Relaxed surfaces of IrNiSe2As2 (Pc)

Miller indices refer to the conventional cell with roughly a = 5.9 Å, b = 5.9 Å, c = 5.9 Å, beta = 90.0°. A slab's termination, or an adsorbate's site, needn't be the most stable one. Unless it was free, the lattice is the bulk crystal's, which may come from another functional.

A (010) slab with H added as an adsorbate (16 As, 1 H, 8 Ir, 8 Ni and 16 Se atoms), relaxed in RPBE with the first 24 atoms held:
49
Lattice="6.0244 0 0 -0.1624 11.9324 0 0 0 24.8173" pbc="T T F"
Se 0.607 5.103 5.94
Se 0.526 11.07 5.94
Se 2.154 2.168 5.953
Se 2.073 8.134 5.953
Ni -0.035 2.941 6.801
Ir 2.867 5.92 6.794
Ni -0.116 8.907 6.801
Ir 2.786 11.886 6.794
As 5.279 0.67 7.309
As 3.674 3.643 7.282
As 5.198 6.637 7.309
As 3.593 9.609 7.282
As 2.296 0.797 8.946
As 0.734 3.752 8.912
As 2.215 6.763 8.946
As 0.653 9.718 8.912
Ir 0.066 0.037 9.618
Ni 3.001 3.029 9.622
Ir -0.015 6.003 9.618
Ni 2.92 8.995 9.622
Se 3.667 5.297 10.331
Se 3.586 11.263 10.331
Se 5.327 2.356 10.391
Se 5.246 8.322 10.391
Se 2.302 2.355 11.93
Se 2.241 8.334 11.936
Se 0.668 5.298 11.989
Se 0.557 11.282 11.989
Ir 3.075 0.057 12.688
Ni -0.025 3.016 12.683
Ir 3.014 6.012 12.705
Ni -0.077 9.01 12.703
As 5.299 0.793 13.396
As 3.749 3.753 13.402
As 5.249 6.773 13.374
As 3.677 9.752 13.403
As 2.325 0.662 15.041
As 0.686 3.619 15.034
As 2.218 6.642 15.013
As 0.621 9.63 15.042
Ni 3.038 2.935 15.52
Ir 5.914 5.918 15.512
Ni 2.947 8.916 15.508
Ir -0.127 11.874 15.641
Se 5.242 2.207 16.442
Se 3.658 5.104 16.368
Se 5.137 8.128 16.356
Se 3.609 11.078 16.383
H 0.378 11.468 17.126

A (010) slab with H added as an adsorbate (16 As, 1 H, 8 Ir, 8 Ni and 16 Se atoms), relaxed in RPBE with the first 24 atoms held:
49
Lattice="6.0244 0 0 -0.1624 11.9324 0 0 0 24.8173" pbc="T T F"
Se 0.607 5.103 5.94
Se 0.526 11.07 5.94
Se 2.154 2.168 5.953
Se 2.073 8.134 5.953
Ni -0.035 2.941 6.801
Ir 2.867 5.92 6.794
Ni -0.116 8.907 6.801
Ir 2.786 11.886 6.794
As 5.279 0.67 7.309
As 3.674 3.643 7.282
As 5.198 6.637 7.309
As 3.593 9.609 7.282
As 2.296 0.797 8.946
As 0.734 3.752 8.912
As 2.215 6.763 8.946
As 0.653 9.718 8.912
Ir 0.066 0.037 9.618
Ni 3.001 3.029 9.622
Ir -0.015 6.003 9.618
Ni 2.92 8.995 9.622
Se 3.667 5.297 10.331
Se 3.586 11.263 10.331
Se 5.327 2.356 10.391
Se 5.246 8.322 10.391
Se 2.303 2.357 11.934
Se 2.242 8.318 11.937
Se 0.664 5.303 11.987
Se 0.576 11.264 11.987
Ir 3.078 0.038 12.697
Ni -0.014 3.031 12.702
Ir 3.01 6.004 12.705
Ni -0.085 8.998 12.695
As 5.308 0.797 13.37
As 3.73 3.742 13.42
As 5.239 6.768 13.375
As 3.675 9.719 13.406
As 2.275 0.667 15.005
As 0.658 3.665 15.022
As 2.203 6.65 15.012
As 0.589 9.622 15.045
Ir 5.894 5.941 15.532
Ni 2.908 8.924 15.522
Ir 5.806 11.909 15.524
Ni 2.96 2.951 15.563
Se 5.2 2.194 16.367
Se 3.626 5.153 16.424
Se 5.092 8.149 16.376
Se 3.554 11.086 16.385
H 2.356 2.601 16.876

A (010) slab with S added as an adsorbate (16 As, 8 Ir, 8 Ni, 1 S and 16 Se atoms), relaxed in RPBE with the first 24 atoms held:
49
Lattice="6.0244 0 0 -0.1624 11.9324 0 0 0 24.8173" pbc="T T F"
Se 0.607 5.103 5.94
Se 0.526 11.07 5.94
Se 2.154 2.168 5.953
Se 2.073 8.134 5.953
Ni -0.035 2.941 6.801
Ir 2.867 5.92 6.794
Ni -0.116 8.907 6.801
Ir 2.786 11.886 6.794
As 5.279 0.67 7.309
As 3.674 3.643 7.282
As 5.198 6.637 7.309
As 3.593 9.609 7.282
As 2.296 0.797 8.946
As 0.734 3.752 8.912
As 2.215 6.763 8.946
As 0.653 9.718 8.912
Ir 0.066 0.037 9.618
Ni 3.001 3.029 9.622
Ir -0.015 6.003 9.618
Ni 2.92 8.995 9.622
Se 3.667 5.297 10.331
Se 3.586 11.263 10.331
Se 5.327 2.356 10.391
Se 5.246 8.322 10.391
Se 2.242 8.328 11.94
Se 2.331 2.407 12.009
Se 0.67 5.312 12.019
Se 0.594 11.296 11.995
Ni -0.028 3.044 12.578
Ir 3.112 0.075 12.707
Ir 3.032 6.035 12.708
Ni -0.076 9.008 12.689
As 5.341 0.871 13.368
As 5.269 6.757 13.442
As 3.7 9.755 13.38
As 3.837 3.805 13.45
As 2.361 0.774 15.019
As 2.299 6.713 15.019
As 0.648 9.702 15.006
Ir 0.037 0.058 15.517
Ni 3.004 8.991 15.503
Ni 3.188 3.024 15.643
Ir -0.026 6.09 15.665
As 0.954 3.822 15.96
Se 5.199 8.312 16.43
Se 3.623 11.148 16.361
Se 3.754 5.252 16.454
Se 5.232 2.134 16.552
S 0.794 5.108 17.769

A (010) slab with S added as an adsorbate (16 As, 8 Ir, 8 Ni, 1 S and 16 Se atoms), relaxed in RPBE with the first 24 atoms held:
49
Lattice="6.0244 0 0 -0.1624 11.9324 0 0 0 24.8173" pbc="T T F"
Se 0.607 5.103 5.94
Se 0.526 11.07 5.94
Se 2.154 2.168 5.953
Se 2.073 8.134 5.953
Ni -0.035 2.941 6.801
Ir 2.867 5.92 6.794
Ni -0.116 8.907 6.801
Ir 2.786 11.886 6.794
As 5.279 0.67 7.309
As 3.674 3.643 7.282
As 5.198 6.637 7.309
As 3.593 9.609 7.282
As 2.296 0.797 8.946
As 0.734 3.752 8.912
As 2.215 6.763 8.946
As 0.653 9.718 8.912
Ir 0.066 0.037 9.618
Ni 3.001 3.029 9.622
Ir -0.015 6.003 9.618
Ni 2.92 8.995 9.622
Se 3.667 5.297 10.331
Se 3.586 11.263 10.331
Se 5.327 2.356 10.391
Se 5.246 8.322 10.391
Se 2.311 2.368 11.929
Se 2.238 8.342 11.933
Se 0.658 5.299 11.987
Se 0.572 11.286 11.986
Ir 3.094 0.048 12.689
Ni -0.027 3.027 12.694
Ir 2.996 6.014 12.699
Ni -0.087 9.017 12.679
As 5.33 0.786 13.435
As 3.746 3.761 13.404
As 5.227 6.784 13.361
As 3.675 9.748 13.42
As 2.401 0.754 14.956
As 0.65 3.684 15.041
As 2.181 6.675 15.001
As 0.585 9.666 14.959
Ni 3.016 3.002 15.537
Ir 5.874 5.982 15.515
Ni 2.859 8.932 15.513
Ir 0.166 0.056 15.642
Se 5.098 8.218 16.339
Se 3.61 5.175 16.397
Se 5.217 2.273 16.459
Se 3.198 11.006 16.619
S 1.178 11.53 17.634

A (010) slab (16 As, 8 Ir, 8 Ni and 16 Se atoms), relaxed in RPBE with the first 24 atoms held:
48
Lattice="6.0244 0 0 -0.1624 11.9324 0 0 0 24.8173" pbc="T T F"
Se 0.607 5.103 5.94
Se 0.526 11.07 5.94
Se 2.154 2.168 5.953
Se 2.073 8.134 5.953
Ni -0.035 2.941 6.801
Ir 2.867 5.92 6.794
Ni -0.116 8.907 6.801
Ir 2.786 11.886 6.794
As 5.279 0.67 7.309
As 3.674 3.643 7.282
As 5.198 6.637 7.309
As 3.593 9.609 7.282
As 2.296 0.797 8.946
As 0.734 3.752 8.912
As 2.215 6.763 8.946
As 0.653 9.718 8.912
Ir 0.066 0.037 9.618
Ni 3.001 3.029 9.622
Ir -0.015 6.003 9.618
Ni 2.92 8.995 9.622
Se 3.667 5.297 10.331
Se 3.586 11.263 10.331
Se 5.327 2.356 10.391
Se 5.246 8.322 10.391
Se 2.315 2.356 11.925
Se 2.234 8.321 11.925
Se 0.655 5.297 11.985
Se 0.572 11.263 11.986
Ir 3.077 0.037 12.698
Ni -0.012 3.028 12.692
Ir 2.997 6.003 12.699
Ni -0.094 8.995 12.694
As 5.307 0.798 13.372
As 3.746 3.751 13.406
As 5.227 6.763 13.372
As 3.663 9.718 13.404
As 2.266 0.667 15.007
As 0.659 3.641 15.033
As 2.183 6.636 15.006
As 0.578 9.607 15.034
Ni 2.977 2.936 15.515
Ir 5.878 5.918 15.523
Ni 2.895 8.906 15.514
Ir 5.798 11.884 15.523
Se 5.166 2.166 16.367
Se 3.616 5.102 16.375
Se 5.082 8.131 16.363
Se 3.539 11.068 16.376
